Relaxed point defects in DyCuRh (Imma)

Each is one defect in a periodic cell, named by the atoms that it adds and removes. Nearby atoms may have rearranged, and its site needn't be the most stable one. Unless it was free, the lattice is the bulk crystal's, which may come from another functional.

One Dy vacancy (Cu16Dy15Rh16), relaxed in r2SCAN:
47
Lattice="9.6849 0 0 -4.8424 -5.5268 -7.5098 4.8424 5.5268 -7.5098" pbc="T T T"
Rh 4.842 0.005 -14.989
Rh 9.685 0.007 -14.981
Dy 4.842 -1.354 -12.21
Dy 0 -0.867 -11.801
Rh 2.525 -0.003 -11.264
Rh 7.16 -0.003 -11.264
Dy 4.842 1.382 -10.233
Cu 3.636 -1.426 -9.391
Cu 6.049 -1.426 -9.391
Cu -1.233 -1.474 -9.318
Cu 1.233 -1.474 -9.318
Dy 1.953 1.382 -8.781
Dy 7.732 1.382 -8.781
Dy -2.385 -4.145 -8.388
Dy 2.385 -4.145 -8.388
Rh 4.842 0.052 -7.617
Rh 4.842 2.712 -7.617
Rh 0 -2.769 -7.479
Rh 4.842 -2.771 -7.471
Rh 0 -0.079 -7.438
Rh 9.685 2.842 -7.438
Dy 2.561 -1.258 -6.574
Dy 7.123 -1.258 -6.574
Dy 7.123 4.022 -6.574
Dy 12.246 4.022 -6.574
Cu 3.632 1.382 -5.733
Cu 6.053 1.382 -5.733
Cu -3.58 -4.145 -5.637
Cu -1.199 -4.145 -5.632
Cu 1.199 -4.145 -5.632
Cu 3.58 -4.145 -5.637
Cu 1.213 1.382 -5.645
Cu 8.471 1.382 -5.645
Dy 0 -1.41 -4.7
Dy 4.842 -1.896 -4.291
Rh -2.317 -2.76 -3.754
Rh 2.317 -2.76 -3.754
Rh 2.433 0 -3.779
Rh 7.252 0 -3.779
Rh 2.433 2.764 -3.779
Rh 7.252 2.764 -3.779
Dy 4.842 1.382 -3.057
Dy 9.685 1.382 -2.873
Cu 1.207 -1.337 -1.881
Cu 8.478 -1.337 -1.881
Cu 3.61 -1.289 -1.808
Cu 6.075 -1.289 -1.808

One Rh vacancy (Cu16Dy16Rh15), relaxed in r2SCAN:
47
Lattice="9.6849 0 0 -4.8424 -5.5268 -7.5098 4.8424 5.5268 -7.5098" pbc="T T T"
Dy 4.842 -1.365 -12.209
Dy 0 -1.429 -12.121
Rh 2.4 -0.005 -11.301
Rh 7.284 -0.005 -11.301
Dy 4.842 1.37 -10.405
Dy 9.685 1.367 -10.367
Cu 1.214 -1.38 -9.387
Cu 3.632 -1.365 -9.405
Cu 6.053 -1.365 -9.405
Cu 8.471 -1.38 -9.387
Cu 3.647 4.136 -9.373
Cu 6.038 4.136 -9.373
Cu 8.463 4.139 -9.365
Cu 10.907 4.139 -9.365
Dy -2.44 -4.12 -8.403
Dy 2.44 -4.12 -8.403
Dy 2.423 1.38 -8.412
Dy 7.262 1.38 -8.412
Rh 0 -2.769 -7.527
Rh 4.842 -2.798 -7.532
Rh 0 0 -7.51
Rh 4.842 0 -7.51
Rh 4.842 2.798 -7.488
Rh 9.685 2.769 -7.493
Dy 2.423 -1.38 -6.607
Dy 7.262 -1.38 -6.607
Dy 7.245 4.12 -6.616
Dy 12.125 4.12 -6.616
Cu -1.222 -4.139 -5.655
Cu 1.222 -4.139 -5.655
Cu 3.647 -4.136 -5.646
Cu 6.038 -4.136 -5.646
Cu 1.214 1.38 -5.633
Cu 3.632 1.365 -5.614
Cu 6.053 1.365 -5.614
Cu 8.471 1.38 -5.633
Dy 0 -1.367 -4.653
Dy 4.842 -1.37 -4.615
Rh -2.421 -2.763 -3.755
Rh 2.421 -2.763 -3.755
Rh 2.421 2.763 -3.755
Rh 7.264 2.763 -3.755
Rh 2.4 0.005 -3.719
Rh 7.284 0.005 -3.719
Dy 9.685 1.429 -2.899
Dy 4.842 1.365 -2.81
Rh 4.842 0 0

One Cu vacancy (Cu15Dy16Rh16), relaxed in r2SCAN:
47
Lattice="9.6849 0 0 -4.8424 -5.5268 -7.5098 4.8424 5.5268 -7.5098" pbc="T T T"
Rh 4.807 0.003 -15
Cu 3.56 1.382 -13.117
Dy 0.007 -1.403 -12.163
Dy 4.832 -1.366 -12.173
Rh 7.299 0.003 -11.285
Rh 2.442 0.008 -11.244
Rh 2.442 2.755 -11.244
Dy 9.756 1.382 -10.41
Dy 4.884 1.382 -10.347
Cu -1.211 -1.382 -9.387
Cu 1.208 -1.389 -9.374
Cu 3.632 -1.382 -9.387
Cu 6.056 -1.375 -9.401
Cu 10.893 4.152 -9.374
Dy -2.493 -4.145 -8.365
Dy 2.379 -4.145 -8.428
Dy 2.443 1.382 -8.393
Dy 7.321 1.382 -8.435
Rh -0.035 -2.766 -7.49
Rh 4.822 -2.772 -7.531
Rh 0.004 -0.002 -7.507
Rh 4.859 0.004 -7.512
Rh 4.859 2.76 -7.512
Rh 9.688 2.765 -7.507
Dy 2.431 -1.398 -6.601
Dy 7.257 -1.36 -6.612
Dy 7.257 4.124 -6.612
Dy 12.116 4.161 -6.601
Cu 3.703 -4.145 -5.658
Cu 1.211 -4.145 -5.632
Cu 1.211 1.382 -5.632
Cu 3.634 1.382 -5.632
Cu 6.053 1.382 -5.632
Cu 8.472 1.382 -5.633
Dy -0.01 -1.398 -4.663
Dy 4.85 -1.36 -4.653
Rh 2.456 -2.766 -3.775
Rh 2.418 -0.002 -3.758
Rh 7.247 0.004 -3.753
Rh 7.247 2.76 -3.753
Rh 12.103 2.765 -3.758
Dy 9.663 1.382 -2.872
Dy 4.785 1.382 -2.829
Cu -1.211 -1.382 -1.877
Cu 1.213 -1.389 -1.891
Cu 3.632 -1.382 -1.877
Rh 9.665 0.008 -0.021
